Relaxed structures from a DFT study of these cases:
- bulk polar (Pca21) HfO2; stress-free
- bulk bcc Ta; stress-free
- a shorted capacitor of polar (Pca21) HfO2 (001) between Ta(110) electrodes; 8 cation planes thick, bcc Ta strained to fit the film, abrupt single-domain model

They can include metastable forms, forms that only their symmetry keeps from distorting, and reference structures, such as a clean host or a free molecule. Many lattices were held, and may come from another functional. Learned potentials proposed many of the starting structures, and made any amorphous part.

A periodic stack of film and electrode (48 Hf, 96 O and 55 Ta atoms), relaxed in r2SCAN+rVV10 with its third lattice vector free:
199
Lattice="5.2214 0 0 0 15.0354 0 -0.0676 4.4574 32.7226" pbc="T T T"
Hf 2.485 12.521 0.1
O 0.787 6.637 0.633
O 3.293 0.882 0.702
O 0.695 1.577 0.654
O 3.369 5.998 0.662
O 3.375 10.898 0.786
O 0.754 11.526 0.769
O 3.958 3.542 1.026
O 1.359 3.99 1.033
O 1.366 13.952 1.113
O 4.008 8.57 1.214
O 1.41 8.936 1.201
O 3.984 13.536 1.246
Hf 0.125 2.567 2.406
Hf 2.753 4.92 2.403
Hf 0.185 7.581 2.476
Hf 2.779 9.892 2.529
Hf 0.155 12.551 2.508
Hf 2.742 14.917 2.497
O 4.494 0.877 3.139
O 1.869 1.594 3.124
O 4.524 5.861 3.096
O 1.914 6.591 3.16
O 4.525 10.877 3.225
O 1.93 11.622 3.183
O 3.792 3.533 3.63
O 1.191 3.94 3.632
O 3.839 8.51 3.738
O 1.218 8.946 3.734
O 3.811 13.558 3.738
O 1.197 13.965 3.697
Hf 2.408 2.571 4.945
Hf 5.028 4.895 4.944
Hf 2.419 7.57 5.008
Hf 5.032 9.894 5.03
Hf 2.425 12.585 5.012
Hf 5.021 14.924 4.988
O 3.258 0.857 5.627
O 0.66 1.606 5.63
O 3.277 5.852 5.628
O 0.649 6.604 5.637
O 3.266 10.866 5.673
O 0.659 11.622 5.664
O 3.97 3.514 6.188
O 1.358 3.947 6.191
O 3.968 13.55 6.242
O 1.353 13.973 6.226
O 3.959 8.519 6.256
O 1.355 8.944 6.25
Hf 0.156 2.573 7.48
Hf 2.769 4.884 7.482
Hf 0.153 7.566 7.513
Hf 2.763 9.898 7.523
Hf 0.152 12.593 7.509
Hf 2.762 14.926 7.499
O 1.914 1.611 8.141
O 4.526 5.844 8.142
O 1.927 6.611 8.133
O 4.532 15.885 8.132
O 4.531 10.864 8.156
O 1.919 11.63 8.154
O 3.831 3.51 8.731
O 1.221 3.948 8.736
O 3.829 13.548 8.749
O 1.219 13.972 8.742
O 3.832 8.521 8.762
O 1.219 8.947 8.756
Hf 2.414 2.577 10.012
Hf 5.022 4.883 10.014
Hf 2.414 7.565 10.019
Hf 5.026 9.895 10.018
Hf 2.42 12.596 10.009
Hf 5.03 14.929 10.007
O 0.648 1.622 10.644
O 3.251 5.833 10.64
O 0.633 6.625 10.625
O 0.646 11.635 10.643
O 3.254 15.875 10.633
O 3.256 10.861 10.65
O 3.955 3.504 11.266
O 1.345 3.953 11.278
O 3.955 8.521 11.269
O 1.341 8.952 11.261
O 3.959 13.546 11.26
O 1.353 13.976 11.252
Hf 0.172 2.579 12.534
Hf 2.781 4.894 12.539
Hf 0.152 7.557 12.525
Hf 2.76 9.885 12.512
Hf 0.156 12.596 12.497
Hf 2.773 14.935 12.515
O 4.574 5.795 13.098
O 1.959 6.661 13.083
O 4.53 10.863 13.138
O 1.921 11.636 13.127
O 4.575 15.843 13.102
O 1.957 16.682 13.121
O 3.87 3.49 13.796
O 1.255 3.967 13.832
O 3.826 8.511 13.778
O 1.222 8.97 13.775
O 3.858 13.528 13.788
O 1.239 13.97 13.755
Hf 2.423 2.592 15.047
Hf 2.368 7.584 15.019
Hf 4.987 9.9 15.002
Hf 2.424 12.558 14.976
Hf 5.042 14.917 14.994
Hf 5.011 4.879 15.059
O 3.186 5.801 15.469
O 0.569 6.688 15.454
O 3.254 15.838 15.519
O 3.215 10.833 15.604
O 0.643 11.607 15.647
O 0.635 16.681 15.55
O 3.902 3.557 16.33
O 3.887 8.518 16.306
O 1.219 9.019 16.322
O 1.37 13.868 16.262
O 3.943 13.582 16.377
O 1.301 3.895 16.453
Hf 0.106 7.557 17.442
Hf 0.059 2.491 17.526
Hf 2.745 5.008 17.478
Hf 2.734 9.775 17.525
Hf 0.164 12.598 17.473
Hf 2.71 14.937 17.467
O 4.729 5.64 17.738
O 2.091 6.937 17.681
O 0.791 15.662 17.905
O 3.376 16.78 17.948
O 4.161 11.114 18.032
O 1.536 11.256 18.528
Ta 4.925 5.618 19.804
Ta 2.127 7.189 19.77
Ta 0.749 15.336 19.915
Ta 3.174 16.844 19.954
Ta 4.028 11.258 20.067
Ta 4.511 8.429 20.222
Ta 1.601 9.867 20.217
Ta 1.248 12.63 20.192
Ta 3.573 14.041 20.298
Ta 2.526 4.526 20.399
Ta 0.373 2.982 20.457
Ta 3.574 6.469 22.451
Ta 0.732 7.828 22.522
Ta 4.526 16.031 22.547
Ta 1.153 5.101 22.645
Ta 3.079 9.178 22.553
Ta 0.21 10.548 22.559
Ta 2.618 11.932 22.572
Ta 4.993 13.302 22.593
Ta 2.141 14.66 22.607
Ta 4.053 3.734 22.66
Ta 1.732 17.391 22.689
Ta 4.508 8.496 24.925
Ta 2.648 4.421 25.042
Ta 5.022 5.797 25.015
Ta 2.174 7.144 24.961
Ta 1.634 9.855 24.951
Ta 4.006 11.217 24.998
Ta 1.164 12.581 24.992
Ta 3.551 13.958 24.988
Ta 0.712 15.335 25.007
Ta 3.108 16.702 25.041
Ta 0.272 18.091 25.053
Ta 4.095 3.751 27.435
Ta 3.669 6.482 27.4
Ta 0.761 7.839 27.37
Ta 3.073 9.185 27.383
Ta 0.198 10.526 27.406
Ta 2.553 11.887 27.401
Ta 4.919 13.246 27.407
Ta 2.093 14.623 27.374
Ta 4.514 16.009 27.388
Ta 1.698 17.395 27.404
Ta 1.282 5.122 27.455
Ta 2.317 7.217 29.729
Ta 0.67 15.279 29.737
Ta 3.158 16.71 29.741
Ta 4.582 8.538 29.826
Ta 3.918 11.162 29.816
Ta 1.025 12.474 29.791
Ta 3.384 13.891 29.791
Ta 0.346 18.077 29.753
Ta 2.762 4.51 29.907
Ta -0.041 5.86 29.89
Ta 1.63 9.838 29.894
O 4.213 15.368 31.087
O 1.445 16.741 31.054
O 1.029 4.419 31.195
O 1.507 13.876 31.347
O 4.174 12.685 31.406
O 3.709 18.103 31.369
Hf 2.426 12.098 32.637
Hf 2.344 6.965 32.667
Hf 4.981 9.485 32.69
Hf 5.009 14.339 32.713
Hf 4.883 19.398 32.715
